Relaxed structures from a DFT study of these cases:
- Al vacancy in Al3Sc (Pm-3m)
- Sc vacancy in Al3Sc (Pm-3m)
- interstitial Al in Al3Sc (Pm-3m)
- interstitial Sc in Al3Sc (Pm-3m)
- Sc on Al's site in Al3Sc (Pm-3m)
- Al on Sc's site in Al3Sc (Pm-3m)

They can include metastable forms and reference structures, such as a clean host or a free molecule. Learned potentials proposed many of the starting structures, and made any amorphous part.

A periodic cell (Al162Sc55), relaxed in r2SCAN:
217
Lattice="12.2612 0 12.2612 0 12.2612 12.2612 -12.2612 0 12.2612" pbc="T T T"
Sc 0.051 0.051 4.036
Al 2.044 2.044 4.629
Al -0.071 2.044 6.206
Al 4.158 2.044 6.206
Al 2.044 4.158 6.206
Sc -4.087 0 8.174
Sc 8.174 0 8.174
Al -2.05 2.044 8.187
Al 2.044 2.044 8.174
Al 6.137 2.044 8.187
Sc -4.087 4.087 8.174
Sc -0.011 4.099 8.207
Sc 4.099 4.099 8.207
Al 2.044 6.137 8.187
Sc 0 8.174 8.174
Al 2.044 0.006 10.231
Al -4.075 2.044 10.211
Al 0.006 2.044 10.231
Al 4.081 2.044 10.231
Al 8.162 2.044 10.211
Al -2.042 4.092 10.22
Al 2.044 4.081 10.231
Al 6.129 4.092 10.22
Al -0.005 6.129 10.22
Al 4.092 6.129 10.22
Al 2.044 8.162 10.211
Al -6.055 2.044 12.19
Al 10.142 2.044 12.19
Sc -4.054 4.099 12.25
Sc 8.141 4.099 12.25
Sc -0.011 8.141 12.25
Sc 4.099 8.141 12.25
Al 2.044 10.142 12.19
Sc 0 0 12.261
Sc 4.087 0 12.261
Sc -12.21 0.051 12.312
Sc -8.225 0.051 12.312
Al -2.03 2.044 12.267
Al 2.044 2.044 12.268
Al 6.117 2.044 12.267
Sc -8.225 4.036 12.312
Sc 0 4.087 12.261
Sc 4.087 4.087 12.261
Al -2.042 6.129 12.257
Al 2.044 6.117 12.267
Al 6.129 6.129 12.257
Sc -4.087 8.174 12.261
Al -2.03 0.006 14.305
Al 2.044 0.007 14.305
Al 6.117 0.006 14.305
Sc -10.218 2.044 14.305
Al -7.632 2.044 14.305
Al -4.087 2.044 14.305
Al 0.007 2.044 14.305
Al 4.08 2.044 14.305
Al 8.174 2.044 14.305
Al 11.719 2.044 14.305
Al -2.03 4.081 14.305
Al 2.044 4.08 14.305
Al 6.117 4.081 14.305
Al -6.055 4.158 14.305
Al 10.142 4.158 14.305
Al -4.075 6.137 14.305
Al 0.006 6.117 14.305
Al 4.081 6.117 14.305
Al 8.162 6.137 14.305
Al -2.05 8.162 14.305
Al 2.044 8.174 14.305
Al 6.137 8.162 14.305
Al -0.071 10.142 14.305
Al 4.158 10.142 14.305
Al 2.044 11.719 14.305
Sc 0 0 16.348
Sc 4.087 0 16.348
Sc -8.225 0.051 16.297
Al -2.03 2.044 16.343
Al 2.044 2.044 16.342
Al 6.117 2.044 16.343
Sc -12.21 4.036 16.297
Sc -8.225 4.036 16.297
Sc 0 4.087 16.348
Sc 4.087 4.087 16.348
Al 2.044 6.117 16.343
Sc -4.087 8.174 16.348
Sc 8.174 8.174 16.348
Al -6.055 2.044 16.419
Al 10.142 2.044 16.419
Sc -4.054 4.099 16.36
Sc 8.141 4.099 16.36
Al -6.136 6.125 16.358
Al -2.042 6.129 16.353
Al 6.129 6.129 16.353
Al 10.223 6.125 16.358
Sc -0.011 8.141 16.36
Sc 4.099 8.141 16.36
Al 2.044 10.142 16.419
Al -6.133 10.22 16.353
Al -2.038 10.223 16.358
Al 6.125 10.223 16.358
Al 2.044 0.006 18.378
Al -4.075 2.044 18.399
Al 0.006 2.044 18.378
Al 4.081 2.044 18.378
Al 8.162 2.044 18.399
Al -6.136 4.097 18.386
Al -2.042 4.092 18.39
Al 2.044 4.081 18.378
Al 6.129 4.092 18.39
Al 10.223 4.097 18.386
Al -8.164 6.125 18.386
Al -4.087 6.134 18.395
Al -0.005 6.129 18.39
Al 4.092 6.129 18.39
Al 8.174 6.134 18.395
Al 12.251 6.125 18.386
Al -6.127 8.174 18.395
Al -2.047 8.174 18.395
Al 2.044 8.162 18.399
Al 6.134 8.174 18.395
Al 10.215 8.174 18.395
Al -8.169 10.22 18.39
Al -4.087 10.215 18.395
Al -0.01 10.223 18.386
Al 4.097 10.223 18.386
Al 8.174 10.215 18.395
Al -6.133 12.257 18.39
Al -2.038 12.251 18.386
Al 6.125 12.251 18.386
Al 2.044 12.19 18.467
Al -2.05 2.044 20.423
Al 2.044 2.044 20.435
Al 6.137 2.044 20.423
Sc -4.087 4.087 20.435
Sc -0.011 4.099 20.402
Sc 4.099 4.099 20.402
Al -6.127 6.134 20.435
Al -2.047 6.134 20.435
Al 2.044 6.137 20.423
Al 6.134 6.134 20.435
Al 10.215 6.134 20.435
Sc -8.174 8.174 20.435
Sc -4.087 8.174 20.435
Sc 0 8.174 20.435
Sc 4.087 8.174 20.435
Sc 8.174 8.174 20.435
Al -6.127 10.215 20.435
Al -2.047 10.215 20.435
Al 2.044 10.211 20.448
Al 6.134 10.215 20.435
Al 10.215 10.215 20.435
Sc -0.011 12.25 20.468
Sc 4.099 12.25 20.468
Al -0.071 2.044 22.403
Al 4.158 2.044 22.403
Al 2.044 4.158 22.403
Al -2.038 4.097 22.484
Al 6.125 4.097 22.484
Al -4.087 6.134 22.476
Al -0.01 6.125 22.484
Al 4.097 6.125 22.484
Al 8.174 6.134 22.476
Al -6.127 8.174 22.476
Al -2.047 8.174 22.476
Al 2.044 8.187 22.472
Al 6.134 8.174 22.476
Al 10.215 8.174 22.476
Al -8.164 10.223 22.484
Al -4.087 10.215 22.476
Al -0.005 10.22 22.481
Al 4.092 10.22 22.481
Al 8.174 10.215 22.476
Al 12.251 10.223 22.484
Al -6.136 12.251 22.484
Al -2.042 12.257 22.481
Al 6.129 12.257 22.481
Al 10.223 12.251 22.484
Al 2.044 2.044 23.98
Al -2.038 6.125 24.512
Al 6.125 6.125 24.512
Al 2.044 6.206 24.451
Sc -4.087 8.174 24.523
Sc -0.011 8.207 24.511
Sc 4.099 8.207 24.511
Al -6.136 10.223 24.512
Al -2.042 10.22 24.518
Al 2.044 10.231 24.528
Al 6.129 10.22 24.518
Al 10.223 10.223 24.512
Sc -4.054 12.25 24.511
Sc 8.141 12.25 24.511
Sc 0.051 4.036 24.574
Al 2.044 4.629 26.566
Al -0.071 6.206 26.566
Al 4.158 6.206 26.566
Al -2.05 8.187 26.566
Al 2.044 8.174 26.566
Al 6.137 8.187 26.566
Al -4.075 10.211 26.566
Al 0.006 10.231 26.566
Al 4.081 10.231 26.566
Al 8.162 10.211 26.566
Al -6.055 12.19 26.566
Al 10.142 12.19 26.566
Sc -0.011 8.207 28.621
Sc 4.099 8.207 28.621
Al -2.042 10.22 28.614
Al 2.044 10.231 28.604
Sc -4.054 12.25 28.621
Sc 8.141 12.25 28.621
Al 2.044 6.206 28.681
Al 2.044 8.187 30.66
Al -0.005 10.22 30.651
Al -2.042 12.257 30.651
Al 2.044 10.211 32.684
Sc -0.011 12.25 32.664
Sc 4.099 12.25 32.664
Al 2.044 12.19 34.665

A periodic cell (Al162Sc55), relaxed in r2SCAN:
217
Lattice="12.2612 0 12.2612 0 12.2612 12.2612 -12.2612 0 12.2612" pbc="T T T"
Al -2.04 2.044 4.092
Al 2.044 2.044 4.098
Sc -0.004 4.092 4.106
Al -2.041 0.001 6.139
Al 2.044 0.002 6.142
Al 6.128 0.001 6.139
Al -4.09 2.044 6.132
Al 0.002 2.044 6.142
Al 4.085 2.044 6.142
Al -2.041 4.086 6.139
Al 2.044 4.085 6.142
Al 0.001 6.128 6.139
Sc 0 0 8.181
Sc 4.087 0 8.181
Al -6.09 2.044 8.185
Al -2.038 2.044 8.183
Al 2.044 2.044 8.183
Al 6.125 2.044 8.183
Sc -4.069 4.092 8.178
Sc 0 4.087 8.181
Sc 4.087 4.087 8.181
Al -2.042 6.129 8.181
Al 2.044 6.125 8.183
Sc -0.005 8.156 8.178
Al -2.039 0.001 10.224
Al 2.044 0.003 10.222
Al 6.126 0.001 10.224
Al -4.084 2.044 10.223
Al 0.003 2.044 10.222
Al 4.084 2.044 10.222
Al 8.171 2.044 10.223
Al -2.039 4.086 10.224
Al 2.044 4.084 10.222
Al 6.126 4.086 10.224
Al -4.078 6.135 10.22
Al 0.001 6.126 10.224
Al 4.086 6.126 10.224
Al -2.048 8.165 10.22
Al 2.044 8.171 10.223
Al -7.884 2.044 10.339
Al -6.095 2.044 12.337
Al -2.039 2.044 12.265
Al 2.044 2.044 12.257
Al 6.126 2.044 12.265
Al 10.182 2.044 12.337
Sc -4.082 4.089 12.27
Sc -0.003 4.09 12.261
Sc 4.09 4.09 12.261
Sc 8.169 4.089 12.27
Sc -8.091 4.17 12.301
Al -2.044 6.131 12.262
Al 2.044 6.126 12.265
Al 6.131 6.131 12.262
Al -6.105 6.156 12.273
Sc -4.087 8.174 12.259
Sc -0.002 8.169 12.27
Sc 4.089 8.169 12.27
Al -2.069 10.193 12.273
Al 2.044 10.182 12.337
Sc -0.083 12.178 12.301
Al -10.218 0.011 14.312
Al 2.044 0.005 14.293
Al -12.251 2.044 14.312
Al -8.185 2.044 14.312
Al -4.08 2.044 14.313
Al 0.005 2.044 14.293
Al 4.082 2.044 14.293
Al 8.167 2.044 14.313
Al -10.218 4.076 14.312
Al -6.117 4.097 14.332
Al -2.046 4.098 14.3
Al 2.044 4.082 14.293
Al 6.133 4.098 14.3
Al 10.204 4.097 14.332
Al -8.164 6.145 14.332
Al -4.082 6.138 14.311
Al -0.01 6.133 14.3
Al 4.098 6.133 14.3
Al 8.169 6.138 14.311
Al -6.124 8.179 14.311
Al -2.05 8.169 14.311
Al 2.044 8.167 14.313
Al 6.138 8.169 14.311
Al -4.092 10.211 14.311
Al -0.01 10.204 14.332
Al 4.097 10.204 14.332
Al -2.058 12.251 14.332
Al -2.081 2.044 16.286
Al 2.044 2.044 16.337
Al 6.168 2.044 16.286
Sc -0.018 4.105 16.321
Sc 4.105 4.105 16.321
Al -2.05 6.137 16.348
Al 6.137 6.137 16.348
Al 2.044 6.168 16.286
Al -6.124 10.211 16.348
Al -6.134 2.044 16.353
Sc -8.17 4.092 16.367
Sc -4.092 4.093 16.353
Sc 8.179 4.093 16.353
Al -10.218 6.127 16.353
Al -6.127 6.134 16.363
Al 10.214 6.134 16.363
Sc -8.168 8.17 16.353
Sc -4.087 8.174 16.363
Sc -0.006 8.179 16.353
Sc 4.093 8.179 16.353
Sc 8.174 8.174 16.363
Al -2.047 10.214 16.363
Al 2.044 10.221 16.353
Al 6.134 10.214 16.363
Sc -4.083 12.255 16.353
Sc -0.004 12.257 16.367
Sc 4.092 12.257 16.367
Al -0.296 2.044 18.29
Al 4.383 2.044 18.29
Al 2.044 4.383 18.29
Al -4.084 2.044 18.393
Al -6.133 4.086 18.4
Al -2.063 4.119 18.397
Al 6.15 4.119 18.397
Al -8.175 6.128 18.4
Al -4.092 6.135 18.4
Al 8.179 6.135 18.4
Al -0.032 6.15 18.397
Al 4.119 6.15 18.397
Al -10.218 8.177 18.393
Al -6.127 8.169 18.4
Al -2.048 8.179 18.4
Al 2.044 8.171 18.393
Al 6.135 8.179 18.4
Al 10.214 8.169 18.4
Al -8.142 10.198 18.397
Al -4.082 10.214 18.4
Al 0.001 10.22 18.4
Al 4.086 10.22 18.4
Al 8.169 10.214 18.4
Al -6.111 12.229 18.397
Al 2.044 2.044 19.233
Sc 0.085 0.085 20.424
Sc 4.002 0.085 20.424
Al -2.084 2.044 20.446
Sc 0.085 4.002 20.424
Sc 4.002 4.002 20.424
Sc -4.106 4.092 20.439
Al -6.132 6.129 20.442
Al -2.029 6.116 20.436
Al 6.116 6.116 20.436
Al 2.044 6.172 20.446
Sc -8.169 8.156 20.439
Sc -4.087 8.174 20.44
Sc -0.005 8.193 20.439
Sc 4.092 8.193 20.439
Sc 8.174 8.174 20.44
Al -10.218 10.177 20.446
Al -6.145 10.232 20.436
Al -2.042 10.219 20.442
Al 2.044 10.223 20.444
Al 6.129 10.219 20.442
Sc -4.069 12.256 20.439
Sc 8.156 12.256 20.439
Al 2.044 2.044 21.616
Al -2.07 4.118 22.469
Al 6.157 4.118 22.469
Al -4.097 6.135 22.481
Al -0.031 6.157 22.469
Al 4.118 6.157 22.469
Al -6.126 8.165 22.481
Al -2.048 8.184 22.481
Al 2.044 8.177 22.484
Al 6.135 8.184 22.481
Al -8.144 10.191 22.469
Al -4.078 10.213 22.481
Al 0.001 10.222 22.485
Al 4.086 10.222 22.485
Al 8.165 10.213 22.481
Al 12.231 10.191 22.469
Al -6.104 12.231 22.469
Al 10.191 12.231 22.469
Al -0.29 2.044 22.6
Al 2.044 4.377 22.6
Al -10.218 11.971 22.6
Sc 2.044 2.044 24.427
Al -2.069 6.156 24.534
Sc -4.087 8.174 24.521
Sc -0.002 8.179 24.531
Sc 4.089 8.179 24.531
Al -6.105 10.193 24.534
Al -2.044 10.217 24.524
Al 2.044 10.222 24.526
Al 6.131 10.217 24.524
Sc -4.082 12.259 24.531
Sc -0.003 12.259 24.522
Sc 4.09 12.259 24.522
Sc 8.169 12.259 24.531
Sc -0.083 4.17 24.563
Al 2.044 6.166 24.598
Sc -8.091 12.178 24.563
Al -0.01 6.145 26.594
Al -2.05 8.179 26.573
Al 2.044 8.181 26.575
Al -4.082 10.211 26.573
Al -0.01 10.215 26.561
Al 4.098 10.215 26.561
Al -6.117 12.251 26.594
Al -2.046 12.251 26.561
Al 6.133 12.251 26.561
Al 2.044 10.18 28.547
Sc -0.006 8.17 28.614
Al -2.05 10.211 28.609
Sc -0.018 12.243 28.582
Sc 4.105 12.243 28.582
Sc -4.092 12.255 28.614
Al 2.044 11.965 30.551
Al -0.032 10.198 30.658
Al -2.063 12.229 30.658
Al -2.029 10.232 32.697

A periodic cell (Al163Sc54), relaxed in r2SCAN:
217
Lattice="12.2612 0 12.2612 0 12.2612 12.2612 -12.2612 0 12.2612" pbc="T T T"
Sc 0.034 0.034 4.053
Al -2.1 2.044 4.154
Al 2.044 2.044 4.572
Al -0.067 2.044 6.187
Sc -4.087 -0.001 8.174
Sc 8.174 -0.001 8.174
Al -2.051 2.044 8.187
Al 2.044 2.044 8.161
Al 6.138 2.044 8.187
Sc -4.087 4.088 8.174
Sc -0.009 4.096 8.194
Sc 4.096 4.096 8.194
Al 2.044 6.138 8.187
Sc -0.001 8.174 8.174
Al 2.044 0.002 10.223
Al -8.107 2.044 10.161
Al -4.074 2.044 10.211
Al 0.002 2.044 10.223
Al 4.086 2.044 10.223
Al 8.161 2.044 10.211
Al -2.042 4.091 10.219
Al 2.044 4.086 10.223
Al 6.129 4.091 10.219
Al -0.004 6.129 10.219
Al 4.091 6.129 10.219
Al 2.044 8.161 10.211
Al -6.074 2.044 12.194
Sc -12.227 0.034 12.296
Sc -8.209 0.034 12.296
Sc 0 0 12.261
Sc 4.087 0 12.261
Al -2.038 2.044 12.263
Al 2.044 2.044 12.264
Al 6.125 2.044 12.263
Sc -8.209 4.053 12.296
Sc -4.067 4.096 12.253
Sc 0 4.087 12.261
Sc 4.087 4.087 12.261
Sc 8.154 4.096 12.253
Al -2.042 6.129 12.257
Al 2.044 6.125 12.263
Al 6.129 6.129 12.257
Sc -4.087 8.174 12.261
Sc -0.009 8.154 12.253
Sc 4.096 8.154 12.253
Al -2.038 0.002 14.305
Al 2.044 0.003 14.305
Al 6.125 0.002 14.305
Al -10.218 2.044 14.305
Al -7.69 2.044 14.305
Al -4.1 2.044 14.305
Al 0.003 2.044 14.305
Al 4.084 2.044 14.305
Al 8.187 2.044 14.305
Al 11.777 2.044 14.305
Al -2.038 4.086 14.305
Al 2.044 4.084 14.305
Al 6.125 4.086 14.305
Al -6.074 4.154 14.305
Al -4.074 6.138 14.305
Al 0.002 6.125 14.305
Al 4.086 6.125 14.305
Al 8.161 6.138 14.305
Al -8.107 6.187 14.305
Al -2.051 8.161 14.305
Al 2.044 8.187 14.305
Al 6.138 8.161 14.305
Al -0.067 10.161 14.305
Al 2.044 11.777 14.305
Al -2.1 12.194 14.305
Sc -8.209 0.034 16.314
Sc 0 0 16.349
Sc 4.087 0 16.349
Al -2.038 2.044 16.347
Al 2.044 2.044 16.346
Al 6.125 2.044 16.347
Sc -12.227 4.053 16.314
Sc -8.209 4.053 16.314
Sc 0 4.087 16.349
Sc 4.087 4.087 16.349
Al 2.044 6.125 16.347
Sc -4.087 8.174 16.349
Sc 8.174 8.174 16.349
Al -6.074 2.044 16.416
Sc -4.067 4.096 16.357
Sc 8.154 4.096 16.357
Al -6.134 6.127 16.358
Al -2.042 6.129 16.352
Al 6.129 6.129 16.352
Al 10.221 6.127 16.358
Al -10.218 6.187 16.416
Sc -0.009 8.154 16.357
Sc 4.096 8.154 16.357
Al -6.132 10.219 16.352
Al -2.04 10.221 16.358
Al 2.044 10.161 16.416
Al 6.127 10.221 16.358
Al 2.044 0.002 18.386
Al -8.107 2.044 18.449
Al -4.074 2.044 18.399
Al 0.002 2.044 18.386
Al 4.086 2.044 18.386
Al 8.161 2.044 18.399
Al -6.134 4.097 18.388
Al -2.042 4.091 18.391
Al 2.044 4.086 18.386
Al 6.129 4.091 18.391
Al 10.221 4.097 18.388
Al -10.218 4.154 18.449
Al -8.165 6.127 18.388
Al -4.084 6.133 18.395
Al -0.004 6.129 18.391
Al 4.091 6.129 18.391
Al 8.172 6.133 18.395
Al 12.252 6.127 18.388
Al -6.128 8.177 18.395
Al -2.046 8.172 18.395
Al 2.044 8.161 18.399
Al 6.133 8.172 18.395
Al 10.215 8.177 18.395
Al -8.17 10.219 18.391
Al -4.09 10.215 18.395
Al -0.01 10.221 18.388
Al 4.097 10.221 18.388
Al 8.177 10.215 18.395
Al 2.044 12.194 18.449
Al -6.132 12.257 18.391
Al -2.04 12.252 18.388
Al 6.127 12.252 18.388
Al -2.051 2.044 20.422
Al 2.044 2.044 20.449
Al 6.138 2.044 20.422
Sc -4.087 4.088 20.435
Sc -0.009 4.096 20.415
Sc 4.096 4.096 20.415
Al -6.128 6.133 20.438
Al -2.046 6.133 20.433
Al 2.044 6.138 20.422
Al 6.133 6.133 20.433
Al 10.215 6.133 20.438
Sc -8.174 8.174 20.435
Sc -4.087 8.174 20.435
Sc -0.001 8.174 20.435
Sc 4.088 8.174 20.435
Sc 8.174 8.174 20.435
Al -6.128 10.215 20.433
Al -2.046 10.215 20.438
Al 2.044 10.211 20.448
Al 6.133 10.215 20.438
Al 10.215 10.215 20.433
Sc -0.009 12.253 20.455
Sc 4.096 12.253 20.455
Al -0.067 2.044 22.422
Al 2.044 4.154 22.422
Al -10.218 12.194 22.422
Al -2.04 4.097 22.483
Al 6.127 4.097 22.483
Al -4.09 6.133 22.476
Al -0.01 6.127 22.483
Al 4.097 6.127 22.483
Al 8.177 6.133 22.476
Al -6.128 8.172 22.476
Al -2.046 8.177 22.476
Al 2.044 8.187 22.472
Al 6.133 8.177 22.476
Al 10.215 8.172 22.476
Al -8.165 10.221 22.483
Al -4.084 10.215 22.476
Al -0.004 10.219 22.48
Al 4.091 10.219 22.48
Al 8.172 10.215 22.476
Al 12.252 10.221 22.483
Al -6.134 12.252 22.483
Al -2.042 12.257 22.48
Al 6.129 12.257 22.48
Al 10.221 12.252 22.483
Al 2.044 2.044 24.038
Al -2.1 2.044 24.455
Al -2.04 6.127 24.513
Al 6.127 6.127 24.513
Al 2.044 6.187 24.455
Sc -4.087 8.174 24.522
Sc -0.009 8.194 24.514
Sc 4.096 8.194 24.514
Al -10.218 10.161 24.455
Al -6.134 10.221 24.513
Al -2.042 10.219 24.519
Al 2.044 10.223 24.524
Al 6.129 10.219 24.519
Al 10.221 10.221 24.513
Sc -4.067 12.253 24.514
Sc 8.154 12.253 24.514
Sc 0.034 4.053 24.557
Al -2.1 4.154 26.566
Al 2.044 4.572 26.566
Al -0.067 6.187 26.566
Al -2.051 8.187 26.566
Al 2.044 8.161 26.566
Al 6.138 8.187 26.566
Al -8.107 10.161 26.566
Al -4.074 10.211 26.566
Al 0.002 10.223 26.566
Al 4.086 10.223 26.566
Al 8.161 10.211 26.566
Al -6.074 12.194 26.566
Sc -0.009 8.194 28.618
Sc 4.096 8.194 28.618
Al -2.042 10.219 28.613
Al 2.044 10.223 28.608
Sc -4.067 12.253 28.618
Sc 8.154 12.253 28.618
Al 2.044 8.187 30.66
Al -0.004 10.219 30.652
Al -2.042 12.257 30.652
Al 2.044 10.211 32.684
Sc -0.009 12.253 32.677
Sc 4.096 12.253 32.677

A periodic cell (Al162Sc53), relaxed in r2SCAN:
215
Lattice="12.2612 0 12.2612 0 12.2612 12.2612 -12.2612 0 12.2612" pbc="T T T"
Al -1.992 0 1.992
Al 1.992 0 1.992
Al 0 1.992 1.992
Sc -4.088 0 4.088
Sc 0 0 4.093
Sc 4.088 0 4.088
Al -2.033 2.033 4.078
Al 2.033 2.033 4.078
Sc 0 4.088 4.088
Al -6.131 0 6.131
Al -2.044 0 6.126
Al 2.044 0 6.126
Al 6.131 0 6.131
Al -4.085 2.044 6.13
Al 0 2.044 6.126
Al 4.085 2.044 6.13
Al -2.044 4.085 6.13
Al 2.044 4.085 6.13
Al 0 6.131 6.131
Sc -8.173 0 8.173
Sc -4.087 0 8.174
Sc 0 0 8.17
Sc 4.087 0 8.174
Sc 8.173 0 8.173
Al -6.131 2.044 8.176
Al -2.044 2.044 8.173
Al 2.044 2.044 8.173
Al 6.131 2.044 8.176
Sc 0 4.087 8.174
Al -2.044 6.131 8.176
Al 2.044 6.131 8.176
Sc 0 8.173 8.173
Al -6.135 0 10.217
Al -2.044 0 10.217
Al 2.044 0 10.217
Al 6.135 0 10.217
Al -8.184 2.033 10.228
Al -4.088 2.044 10.217
Al 0 2.044 10.217
Al 4.088 2.044 10.217
Al 8.184 2.033 10.228
Al -6.131 4.085 10.218
Al -2.044 4.088 10.217
Al 2.044 4.088 10.217
Al 6.131 4.085 10.218
Al -4.085 6.131 10.218
Al 0 6.135 10.217
Al 4.085 6.131 10.218
Al -2.033 8.184 10.228
Al 2.033 8.184 10.228
Al -10.27 0 10.27
Al 10.27 0 10.27
Al 0 10.27 10.27
Sc -8.168 0 12.261
Sc -4.091 0 12.261
Sc 0 0 12.261
Sc 4.091 0 12.261
Sc 8.168 0 12.261
Al -10.27 1.992 12.261
Al -6.135 2.044 12.261
Al -2.044 2.044 12.261
Al 2.044 2.044 12.261
Al 6.135 2.044 12.261
Al 10.27 1.992 12.261
Sc -8.173 4.088 12.261
Sc -4.087 4.087 12.261
Sc 0 4.091 12.261
Sc 4.087 4.087 12.261
Sc 8.173 4.088 12.261
Al -6.131 6.131 12.261
Al -2.044 6.135 12.261
Al 2.044 6.135 12.261
Al 6.131 6.131 12.261
Sc -4.088 8.173 12.261
Sc 0 8.168 12.261
Sc 4.088 8.173 12.261
Al -1.992 10.27 12.261
Al 1.992 10.27 12.261
Al -6.135 0 14.305
Al -2.044 0 14.305
Al 2.044 0 14.305
Al 6.135 0 14.305
Al -8.184 2.033 14.294
Al -4.088 2.044 14.306
Al 0 2.044 14.305
Al 4.088 2.044 14.306
Al 8.184 2.033 14.294
Al -6.131 4.085 14.305
Al -2.044 4.088 14.306
Al 2.044 4.088 14.306
Al 6.131 4.085 14.305
Al -8.176 6.13 14.305
Al -4.085 6.131 14.305
Al 0 6.135 14.305
Al 4.085 6.131 14.305
Al 8.176 6.13 14.305
Al -6.13 8.176 14.305
Al -2.033 8.184 14.294
Al 2.033 8.184 14.294
Al 6.13 8.176 14.305
Al 0 10.27 14.253
Sc -4.087 0 16.348
Sc 4.087 0 16.348
Al -6.131 2.044 16.346
Al -2.044 2.044 16.349
Al 2.044 2.044 16.349
Al 6.131 2.044 16.346
Sc -8.183 4.078 16.339
Sc -4.088 4.088 16.349
Sc 0 4.087 16.348
Sc 4.088 4.088 16.349
Sc 8.183 4.078 16.339
Al -10.218 6.13 16.346
Al -6.131 6.131 16.345
Al -2.044 6.131 16.346
Al 2.044 6.131 16.346
Al 6.131 6.131 16.345
Al 10.218 6.13 16.346
Sc -8.173 8.173 16.349
Sc -4.078 8.183 16.339
Sc 0 8.173 16.349
Sc 4.078 8.183 16.339
Sc 8.173 8.173 16.349
Al -6.13 10.218 16.346
Al -2.033 10.228 16.339
Al 2.033 10.228 16.339
Al 6.13 10.218 16.346
Sc 0 0 16.352
Al -2.044 0 18.396
Al 2.044 0 18.396
Al -4.085 2.044 18.393
Al 0 2.044 18.396
Al 4.085 2.044 18.393
Al -6.131 4.084 18.392
Al -2.044 4.085 18.393
Al 2.044 4.085 18.393
Al 6.131 4.084 18.392
Al -8.177 6.131 18.392
Al -4.084 6.131 18.392
Al 0 6.131 18.392
Al 4.084 6.131 18.392
Al 8.177 6.131 18.392
Al -10.218 8.176 18.393
Al -6.131 8.177 18.392
Al -2.044 8.176 18.391
Al 2.044 8.176 18.391
Al 6.131 8.177 18.392
Al 10.218 8.176 18.393
Al -8.176 10.218 18.393
Al -4.085 10.218 18.391
Al 0 10.217 18.388
Al 4.085 10.218 18.391
Al 8.176 10.218 18.393
Sc 0 0 20.429
Al -2.033 2.033 20.445
Al 2.033 2.033 20.445
Sc -8.173 4.088 20.434
Sc -4.078 4.078 20.444
Sc 0 4.088 20.434
Sc 4.078 4.078 20.444
Sc 8.173 4.088 20.434
Al -6.131 6.131 20.438
Al -2.044 6.13 20.437
Al 2.044 6.13 20.437
Al 6.131 6.131 20.438
Sc -8.183 8.183 20.444
Sc -4.088 8.173 20.434
Sc 0 8.174 20.435
Sc 4.088 8.173 20.434
Sc 8.183 8.183 20.444
Al -6.131 10.218 20.437
Al -2.044 10.217 20.435
Al 2.044 10.217 20.435
Al 6.131 10.218 20.437
Al 0 1.992 22.531
Al -2.033 4.078 22.489
Al 2.033 4.078 22.489
Al -4.085 6.13 22.479
Al 0 6.126 22.478
Al 4.085 6.13 22.479
Al -6.131 8.176 22.479
Al -2.044 8.173 22.478
Al 2.044 8.173 22.478
Al 6.131 8.176 22.479
Al -8.184 10.228 22.489
Al -4.088 10.217 22.478
Al 0 10.217 22.478
Al 4.088 10.217 22.478
Al 8.184 10.228 22.489
Sc 0 4.093 24.522
Al -2.044 6.126 24.522
Al 2.044 6.126 24.522
Sc -4.087 8.174 24.522
Sc 0 8.17 24.522
Sc 4.087 8.174 24.522
Al -6.135 10.217 24.522
Al -2.044 10.217 24.522
Al 2.044 10.217 24.522
Al 6.135 10.217 24.522
Al -2.033 4.078 26.556
Al 2.033 4.078 26.556
Al 0 6.126 26.567
Al -2.044 8.173 26.567
Al 2.044 8.173 26.567
Al -8.184 10.228 26.556
Al -4.088 10.217 26.567
Al 0 10.217 26.567
Al 4.088 10.217 26.567
Al 8.184 10.228 26.556
Sc 0 8.174 28.61
Al -2.044 10.217 28.61
Al 2.044 10.217 28.61
Al 0 10.217 30.657
Al -2.033 10.228 32.706
Al 2.033 10.228 32.706
